Relaxed structures: P63/mmc Tm(0001) on Fm-3m TiC(100)

7 cells of Tm(0001) on 8 of TiC(100), with [1-100] along [011]; the film is strained by −0.4% and −1.5% in the plane and +0.9% along its normal. The learned potential PET-MAD placed the film on the substrate, for up to three pairs of terminations. DFT then relaxed up to 6 Å on each side of the interface, with the rest of the substrate held and the rest of the film rigid, and the same atoms of each slab alone.

The interface (C48Ti48Tm35), relaxed in r2SCAN+rVV10:
131
Lattice="-6.1178 0 0 -3.0589 -12.2356 0 0 0 38.4" pbc="T T F"
C -6.119 -9.177 6.762
C -3.06 -9.177 6.762
C -6.119 -6.118 6.762
C -3.06 -6.118 6.762
C -6.119 -3.059 6.762
C -3.06 -3.059 6.762
C -3.06 0 6.762
C -0.001 0 6.762
Ti -7.649 -10.706 6.863
Ti -4.59 -10.706 6.863
Ti -7.649 -7.647 6.863
Ti -4.59 -7.647 6.863
Ti -4.59 -4.588 6.863
Ti -1.531 -4.588 6.863
Ti -4.59 -1.529 6.863
Ti -1.531 -1.529 6.863
C -7.649 -10.707 8.935
C -4.59 -10.707 8.935
C -7.649 -7.648 8.935
C -4.59 -7.648 8.935
C -4.59 -4.589 8.935
C -1.531 -4.589 8.935
C -4.59 -1.53 8.935
C -1.531 -1.53 8.935
Ti -6.119 -12.234 8.952
Ti -3.06 -12.234 8.952
Ti -6.119 -9.175 8.952
Ti -3.06 -9.175 8.952
Ti -6.119 -6.116 8.952
Ti -3.06 -6.116 8.952
Ti -6.119 -3.057 8.952
Ti -3.06 -3.057 8.952
Ti -7.648 -10.704 11.097
Ti -4.589 -10.704 11.097
C -6.118 -9.178 11.089
C -3.059 -9.178 11.089
Ti -7.648 -7.645 11.097
Ti -4.589 -7.645 11.097
C -6.118 -6.119 11.089
C -3.059 -6.119 11.089
Ti -4.589 -4.586 11.097
Ti -1.531 -4.586 11.097
C -6.118 -3.06 11.089
C -3.059 -3.06 11.089
Ti -4.589 -1.527 11.097
Ti -1.531 -1.527 11.097
C -3.059 -0.001 11.089
C 0 -0.001 11.089
Ti -6.112 -9.173 13.242
Ti -3.064 -9.173 13.242
Ti -6.117 -6.117 13.248
Ti -3.059 -6.117 13.248
Ti -6.122 -3.061 13.243
Ti -3.054 -3.061 13.243
Ti -3.052 0 13.238
Ti -0.007 0 13.238
C -7.647 -10.703 13.27
C -4.588 -10.706 13.258
C -7.647 -7.642 13.27
C -4.588 -7.65 13.265
C -4.588 -4.592 13.27
C -1.529 -4.584 13.266
C -4.588 -1.531 13.27
C -1.53 -1.527 13.259
Ti -7.645 -10.707 15.355
Ti -4.589 -10.701 15.38
C -6.127 -9.177 15.439
C -3.047 -9.178 15.441
Ti -7.645 -7.652 15.379
Ti -4.587 -7.638 15.388
C -6.117 -6.117 15.441
C -3.056 -6.118 15.442
Ti -4.587 -4.581 15.382
Ti -1.528 -4.596 15.388
C -6.108 -3.057 15.441
C -3.067 -3.058 15.439
Ti -4.587 -1.527 15.36
Ti -1.53 -1.535 15.382
C -6.104 0.001 15.438
C -3.072 0.001 15.436
Ti -6.098 -9.18 17.48
Ti -3.075 -9.185 17.479
Ti -6.112 -6.116 17.485
Ti -3.056 -6.12 17.486
Ti -3.043 -3.053 17.481
Ti -6.132 -3.049 17.481
Ti -3.033 0.001 17.472
Ti -0.028 0.001 17.468
C -4.587 -10.71 17.602
C -1.528 -1.522 17.607
C -4.586 -7.659 17.655
C -4.585 -4.604 17.748
C -1.527 -4.573 17.672
C -7.644 -7.631 17.765
C -7.64 -10.7 17.889
C -4.583 -1.536 17.863
Tm -4.635 -10.571 19.969
Tm -7.67 -8.627 20.015
Tm -4.612 -7.166 20.001
Tm -1.548 -5.13 20.007
Tm -4.605 -3.695 20.019
Tm -1.57 -1.722 19.974
Tm -4.616 -0.058 19.999
Tm -2.664 -10.507 22.846
Tm -5.727 -8.796 22.829
Tm -2.678 -6.986 22.837
Tm -5.738 -5.314 22.836
Tm -2.67 -3.501 22.833
Tm -5.727 -1.802 22.843
Tm -2.662 -0.03 22.827
Tm -4.668 -10.519 25.578
Tm -7.727 -8.771 25.578
Tm -4.669 -7.023 25.578
Tm -1.61 -5.275 25.578
Tm -4.669 -3.527 25.578
Tm -1.61 -1.779 25.578
Tm -4.669 -0.031 25.578
Tm -2.635 -10.52 28.5
Tm -5.694 -8.772 28.5
Tm -2.635 -7.024 28.5
Tm -5.694 -5.276 28.5
Tm -2.635 -3.528 28.5
Tm -5.694 -1.78 28.5
Tm -2.636 -0.032 28.5
Tm -4.659 -10.533 31.308
Tm -7.718 -8.785 31.308
Tm -4.659 -7.037 31.308
Tm -1.6 -5.289 31.308
Tm -4.659 -3.541 31.308
Tm -1.6 -1.793 31.308
Tm -4.659 -0.045 31.308

The strained slab of P63/mmc Tm(0001) alone (Tm35), relaxed in r2SCAN+rVV10:
35
Lattice="-6.1178 0 0 -3.0589 -12.2356 0 0 0 25.6" pbc="T T F"
Tm -4.621 -10.513 7.294
Tm -7.68 -8.765 7.294
Tm -4.621 -7.017 7.294
Tm -1.562 -5.269 7.294
Tm -4.621 -3.521 7.294
Tm -1.562 -1.773 7.294
Tm -4.621 -0.025 7.294
Tm -8.717 -10.511 10.018
Tm -5.659 -8.764 10.018
Tm -2.6 -7.016 10.018
Tm -5.659 -5.268 10.018
Tm -2.6 -3.52 10.018
Tm -5.659 -1.772 10.018
Tm -2.6 -0.024 10.018
Tm -4.635 -10.515 12.802
Tm -7.694 -8.767 12.802
Tm -4.635 -7.019 12.802
Tm -1.576 -5.271 12.802
Tm -4.635 -3.523 12.802
Tm -1.576 -1.775 12.802
Tm -4.635 -0.027 12.802
Tm -8.72 -10.515 15.724
Tm -5.661 -8.768 15.724
Tm -2.602 -7.02 15.724
Tm -5.661 -5.272 15.724
Tm -2.602 -3.524 15.724
Tm -5.661 -1.776 15.724
Tm -2.602 -0.028 15.724
Tm -4.626 -10.529 18.532
Tm -7.685 -8.781 18.532
Tm -4.626 -7.033 18.532
Tm -1.567 -5.285 18.532
Tm -4.626 -3.537 18.532
Tm -1.567 -1.789 18.532
Tm -4.626 -0.041 18.532
